Relaxed surfaces of HfZr2Ni4Sb4 (I-42m)

Miller indices refer to the conventional cell with roughly a = 6.1 Å, c = 12.1 Å. A slab's termination, or an adsorbate's site, needn't be the most stable one. Unless it was free, the lattice is the bulk crystal's, which may come from another functional.

A (101) slab with C added as an adsorbate (1 C, 4 Hf, 16 Ni, 16 Sb and 8 Zr atoms), relaxed in r2SCAN with the first 23 atoms held:
45
Lattice="6.0588 0 0 0 13.4352 0 0 0 25.8155" pbc="T T F"
Sb 0.235 1.389 6.392
Ni 4.465 5.971 7.109
Ni 1.408 12.733 7.109
Sb 2.952 3.93 7.441
Sb 0 10.597 7.403
Zr 6.012 4.015 7.627
Zr 3.077 10.663 7.638
Ni 4.611 2.024 8.347
Ni 1.604 8.771 8.405
Sb 0.025 6.749 8.922
Sb 3.033 13.405 8.949
Hf 3.031 6.706 8.973
Hf 6.042 13.395 8.969
Ni 1.551 4.681 9.546
Ni 4.566 11.378 9.539
Zr 3.024 2.687 10.283
Zr 6.048 9.414 10.297
Sb 6.053 2.805 10.388
Sb 3.027 9.52 10.399
Ni 1.443 0.72 10.94
Ni 4.467 7.432 10.934
Sb 3.001 5.354 11.65
Sb 6.031 12.067 11.666
Ni 1.436 9.969 12.334
Ni 4.483 3.269 12.391
Sb 3.022 1.174 12.948
Sb 0.002 7.832 12.892
Zr 3.017 8.01 13.017
Zr 6.056 1.291 13.063
Ni 1.578 6.06 13.841
Ni 4.552 12.76 13.795
Sb 2.982 10.684 14.336
Hf 5.963 10.661 14.256
Sb 0.034 4.027 14.423
Hf 3.02 3.994 14.372
Ni 4.642 8.693 14.917
Ni 1.617 1.887 15.011
Zr 3.037 13.325 15.752
Sb 3.139 6.788 15.891
Zr 0.192 7.075 15.866
Sb 6.055 13.312 15.907
C 0.139 9.268 16.047
Ni 4.455 4.641 16.249
Ni 1.2 10.875 16.175
Sb 3.273 2.568 16.94

A (101) slab (4 Hf, 16 Ni, 16 Sb and 8 Zr atoms), relaxed in r2SCAN with the first 23 atoms held:
44
Lattice="6.0588 0 0 0 13.4352 0 0 0 25.8155" pbc="T T F"
Sb 0.235 1.389 6.392
Ni 4.465 5.971 7.109
Ni 1.408 12.733 7.109
Sb 2.952 3.93 7.441
Sb 0 10.597 7.403
Zr 6.012 4.015 7.627
Zr 3.077 10.663 7.638
Ni 4.611 2.024 8.347
Ni 1.604 8.771 8.405
Sb 0.025 6.749 8.922
Sb 3.033 13.405 8.949
Hf 3.031 6.706 8.973
Hf 6.042 13.395 8.969
Ni 1.551 4.681 9.546
Ni 4.566 11.378 9.539
Zr 3.024 2.687 10.283
Zr 6.048 9.414 10.297
Sb 6.053 2.805 10.388
Sb 3.027 9.52 10.399
Ni 1.443 0.72 10.94
Ni 4.467 7.432 10.934
Sb 3.001 5.354 11.65
Sb 6.031 12.067 11.666
Ni 4.472 3.266 12.375
Ni 1.438 9.989 12.381
Sb 3.023 1.181 12.927
Sb 0 7.903 12.918
Zr 6.052 1.299 13.03
Zr 3.02 8.007 13.021
Ni 1.538 6.043 13.777
Ni 4.577 12.74 13.767
Hf 3.013 4.026 14.347
Hf 0.002 10.717 14.343
Sb 0.004 4.017 14.366
Sb 3.054 10.672 14.395
Ni 4.636 8.653 14.915
Ni 1.579 1.962 14.966
Zr 0.05 6.763 15.676
Zr 2.981 13.408 15.688
Sb 5.977 0.063 15.872
Sb 3.033 6.817 15.915
Ni 4.442 4.682 16.209
Ni 1.436 11.457 16.208
Sb 3.251 2.598 16.926

A (101) slab (4 Hf, 16 Ni, 16 Sb and 8 Zr atoms), relaxed in HSE06+D4 with the first 23 atoms held:
44
Lattice="6.0588 0 0 0 13.4352 0 0 0 25.8155" pbc="T T F"
Sb 0.235 1.389 6.392
Ni 4.465 5.971 7.109
Ni 1.408 12.733 7.109
Sb 2.952 3.93 7.441
Sb 0 10.597 7.403
Zr 6.012 4.015 7.627
Zr 3.077 10.663 7.638
Ni 4.611 2.024 8.347
Ni 1.604 8.771 8.405
Sb 0.025 6.749 8.922
Sb 3.033 13.405 8.949
Hf 3.031 6.706 8.973
Hf 6.042 13.395 8.969
Ni 1.551 4.681 9.546
Ni 4.566 11.378 9.539
Zr 3.024 2.687 10.283
Zr 6.048 9.414 10.297
Sb 6.053 2.805 10.388
Sb 3.027 9.52 10.399
Ni 1.443 0.72 10.94
Ni 4.467 7.432 10.934
Sb 3.001 5.354 11.65
Sb 6.031 12.067 11.666
Ni 4.478 3.277 12.343
Ni 1.439 9.998 12.35
Sb 3.022 1.19 12.885
Sb 6.051 7.91 12.88
Zr 6.044 1.3 12.985
Zr 3.003 8.006 12.973
Ni 1.51 6.035 13.705
Ni 4.546 12.731 13.696
Hf 2.998 4.022 14.295
Sb 6.054 4.012 14.307
Sb 3.043 10.664 14.327
Hf 6.04 10.706 14.298
Ni 1.568 1.956 14.904
Ni 4.614 8.642 14.857
Zr 0.033 6.751 15.598
Zr 2.959 13.382 15.6
Sb 5.963 0.05 15.766
Sb 3.013 6.802 15.809
Ni 4.439 4.678 16.149
Ni 1.432 11.443 16.154
Sb 3.328 2.544 16.811

A (101) slab with C added as an adsorbate (1 C, 4 Hf, 16 Ni, 16 Sb and 8 Zr atoms), relaxed in HSE06+D4 with the first 23 atoms held:
45
Lattice="6.0588 0 0 0 13.4352 0 0 0 25.8155" pbc="T T F"
Sb 0.235 1.389 6.392
Ni 4.465 5.971 7.109
Ni 1.408 12.733 7.109
Sb 2.952 3.93 7.441
Sb 0 10.597 7.403
Zr 6.012 4.015 7.627
Zr 3.077 10.663 7.638
Ni 4.611 2.024 8.347
Ni 1.604 8.771 8.405
Sb 0.025 6.749 8.922
Sb 3.033 13.405 8.949
Hf 3.031 6.706 8.973
Hf 6.042 13.395 8.969
Ni 1.551 4.681 9.546
Ni 4.566 11.378 9.539
Zr 3.024 2.687 10.283
Zr 6.048 9.414 10.297
Sb 6.053 2.805 10.388
Sb 3.027 9.52 10.399
Ni 1.443 0.72 10.94
Ni 4.467 7.432 10.934
Sb 3.001 5.354 11.65
Sb 6.031 12.067 11.666
Ni 1.436 9.983 12.302
Ni 4.488 3.281 12.355
Sb 3.024 1.181 12.904
Sb 0.003 7.843 12.854
Zr 6.05 1.29 13.013
Zr 3.006 8.01 12.971
Ni 4.526 12.749 13.715
Ni 1.549 6.047 13.764
Hf 5.95 10.651 14.227
Hf 3.002 3.99 14.316
Sb 2.978 10.678 14.267
Sb 0.021 4.018 14.354
Ni 1.602 1.88 14.939
Ni 4.622 8.679 14.851
Zr 3.021 13.304 15.66
Sb 3.125 6.768 15.781
Zr 0.177 7.063 15.781
Sb 6.044 13.314 15.795
C 0.141 9.239 15.982
Ni 1.229 10.832 16.121
Ni 4.459 4.628 16.191
Sb 3.311 2.533 16.824
